Relaxed surfaces of Li2IrIn8 (P4/mmm)

Miller indices refer to the conventional cell with roughly a = 4.6 Å, c = 12.1 Å. A slab's termination, or an adsorbate's site, needn't be the most stable one. Unless it was free, the lattice is the bulk crystal's, which may come from another functional.

A (001) slab (8 In, 1 Ir and 2 Li atoms), relaxed in r2SCAN with the first 3 atoms held:
11
Lattice="4.5579 0 0 0 4.5579 0 0 0 23.9881" pbc="T T F"
Ir 0 0 10.867
In 2.279 0 12.395
In 0 2.279 12.395
In 2.279 2.279 7.114
Li 0 0 7.424
In 2.279 0 9.318
In 0 2.279 9.318
Li 0 0 14.365
In 2.279 2.279 14.524
In 2.279 0 16.747
In 0 2.279 16.747

A (001) slab (16 In, 2 Ir and 4 Li atoms), relaxed in r2SCAN:
22
Lattice="4.5579 0 0 0 9.1159 0 0 0 26.242" pbc="T T F"
In 0 7.064 7.532
In 2.279 0.014 7.597
In 2.279 2.317 9.437
Li 0 4.519 9.371
In 2.279 6.693 9.502
Li 0 0.067 9.815
In 2.279 9.101 11.541
In 0 2.323 11.564
In 2.279 4.512 11.632
In 0 6.741 11.608
Ir 0 9.075 13.017
Ir 0 4.517 13.225
In 0 2.183 14.634
In 2.279 9.07 14.61
In 2.279 4.543 14.701
In 0 6.881 14.678
Li 0 4.625 16.427
In 2.279 2.135 16.74
In 2.279 6.875 16.805
Li 0 9.077 16.871
In 2.279 4.572 18.645
In 0 2.506 18.71

A (113) slab (40 In, 5 Ir and 10 Li atoms), relaxed in r2SCAN:
55
Lattice="6.4459 0 0 3.2229 15.3344 0 0 0 24.9212" pbc="T T F"
In 1.539 0.135 7.036
In 4.912 0.136 7.042
In 3.222 2.876 7.196
Li 6.446 2.811 7.414
In 1.649 5.805 7.547
In 6.45 8.496 7.457
In 4.806 5.802 7.551
In 4.827 11.448 7.553
In 8.052 11.434 7.557
Li 3.225 8.836 7.748
Ir 6.447 13.577 7.805
Li 3.225 0.658 9.766
Ir 3.226 11.144 9.824
In 8.135 13.479 9.847
In 6.452 0.854 9.894
In 1.649 3.603 9.915
In 4.796 3.596 9.914
In 4.761 13.481 9.851
In 3.226 6.394 10.2
In 4.912 9.047 10.15
In 7.989 9.047 10.158
Li 6.45 6.457 10.293
In 4.791 11.375 12.124
In 8.099 11.38 12.125
In 6.449 14.123 12.398
Li 3.222 14.19 12.388
In 1.611 1.571 12.461
In 4.834 1.571 12.461
Li 3.224 4.285 12.533
In 6.443 4.353 12.524
Ir 6.446 9.238 12.461
In 1.655 7.101 12.797
In 4.792 7.096 12.796
Li 6.442 12.019 14.628
In 3.22 12.082 14.721
In 4.903 9.429 14.763
In 7.979 9.429 14.771
In 3.217 2.287 15.027
In 4.797 14.873 15.006
In 8.096 14.88 15.008
In 1.684 4.994 15.071
In 4.757 4.997 15.074
Ir 3.22 7.332 15.097
Li 6.444 2.484 15.155
Ir 6.445 4.899 17.117
Li 3.221 9.64 17.173
In 1.619 7.028 17.369
In 4.84 7.042 17.364
In 4.796 12.671 17.374
In 8.086 12.674 17.371
Li 3.222 0.33 17.507
In 6.442 9.98 17.464
In 6.447 0.266 17.725
In 1.684 3.006 17.885
In 4.757 3.006 17.879

A (101) slab (48 In, 6 Ir and 12 Li atoms), relaxed in r2SCAN:
66
Lattice="4.5579 0 0 0 25.4898 0 0 0 27.1095" pbc="T T F"
In 2.279 5.491 7.249
In 0 0.516 7.724
In 0 13.165 7.652
Li 0 7.851 8.141
Li 0 20.925 8.154
In 2.279 2.567 8.391
In 2.279 9.804 8.516
In 2.279 15.31 8.487
In 2.279 22.665 8.519
In 0 17.406 9.172
In 0 4.676 9.282
Ir 0 11.023 9.289
Ir 0 23.854 9.333
In 2.279 19.593 9.825
In 2.279 12.534 9.852
In 2.279 25.344 9.913
In 2.279 6.85 10.089
Li 0 14.495 10.729
Li 0 1.814 10.812
In 0 8.837 10.89
In 0 21.627 10.879
In 2.279 3.931 11.426
In 2.279 16.742 11.39
In 0 11.708 11.93
In 0 24.468 11.984
Li 0 18.894 12.197
Li 0 6.079 12.317
In 2.279 13.759 12.756
In 2.279 0.965 12.866
In 2.279 20.839 12.887
In 2.279 8.059 12.998
In 0 15.9 13.469
In 0 3.07 13.64
Ir 0 9.485 13.555
Ir 0 22.23 13.555
In 2.279 10.911 14.112
In 2.279 18.005 14.243
In 2.279 23.621 14.223
In 2.279 5.21 14.353
Li 0 12.89 14.792
Li 0 0.076 14.912
In 0 19.992 15.126
In 0 7.262 15.179
In 2.279 2.228 15.719
In 2.279 15.039 15.683
In 0 10.132 16.219
In 0 22.832 16.231
Li 0 17.156 16.297
Li 0 4.474 16.38
In 2.279 12.12 17.02
In 2.279 19.115 17.197
In 2.279 6.435 17.257
In 2.279 24.867 17.285
Ir 0 7.946 17.821
In 0 14.293 17.828
Ir 0 20.605 17.777
In 0 1.564 17.937
In 2.279 3.66 18.622
In 2.279 9.166 18.593
In 2.279 21.795 18.59
In 2.279 16.402 18.719
Li 0 11.119 18.969
Li 0 23.535 18.955
In 0 18.454 19.386
In 0 5.805 19.458
In 2.279 13.479 19.861

A (102) slab (48 In, 6 Ir and 12 Li atoms), relaxed in r2SCAN:
66
Lattice="9.1159 0 0 0 14.9919 0 0 0 25.1956" pbc="T T F"
In 0 3.556 7.209
Li 4.558 0.046 7.948
Li 0 0.168 7.906
In 0 12.011 8.021
In 4.558 12.017 8.021
In 2.285 8.503 8.12
In 6.831 8.503 8.12
In 2.292 5.183 8.509
In 6.824 5.183 8.509
In 2.197 2.041 9.035
In 6.919 2.041 9.035
Ir 0 9.566 9.119
Ir 4.558 9.576 9.098
In 2.246 13.82 9.325
In 6.87 13.82 9.325
In 0 6.894 9.693
In 4.558 6.902 9.777
In 2.27 10.824 10.038
In 6.846 10.824 10.038
Li 4.558 3.738 10.229
Li 0 4.047 10.575
In 4.558 0.591 10.794
In 0 0.611 10.861
Li 0 12.349 11.309
Li 4.558 12.393 11.286
In 2.405 5.552 11.591
In 6.711 5.552 11.591
In 4.558 9.321 11.747
In 0 9.194 11.779
In 2.331 2.407 12.074
In 6.785 2.407 12.074
Ir 0 6.514 12.436
In 2.279 14.173 12.598
In 6.837 14.173 12.598
Ir 4.558 6.841 12.759
In 2.227 10.948 13.121
In 6.889 10.948 13.121
In 0 4.034 13.449
In 4.558 4.161 13.416
In 2.153 7.803 13.605
In 6.963 7.803 13.605
Li 0 0.962 13.91
Li 4.558 1.006 13.887
In 4.558 12.745 14.335
In 0 12.764 14.401
Li 4.558 9.308 14.621
Li 0 9.617 14.967
In 2.288 2.531 15.158
In 6.828 2.531 15.158
In 0 6.453 15.419
In 4.558 6.461 15.503
In 2.312 14.527 15.87
In 6.804 14.527 15.87
Ir 0 3.779 16.098
Ir 4.558 3.789 16.077
In 2.361 11.314 16.16
In 6.755 11.314 16.16
In 2.266 8.172 16.686
In 6.85 8.172 16.686
In 2.273 4.852 17.076
In 6.843 4.852 17.076
In 0 1.338 17.175
In 4.558 1.344 17.174
Li 0 13.309 17.247
Li 4.558 13.187 17.29
In 4.558 9.799 17.987
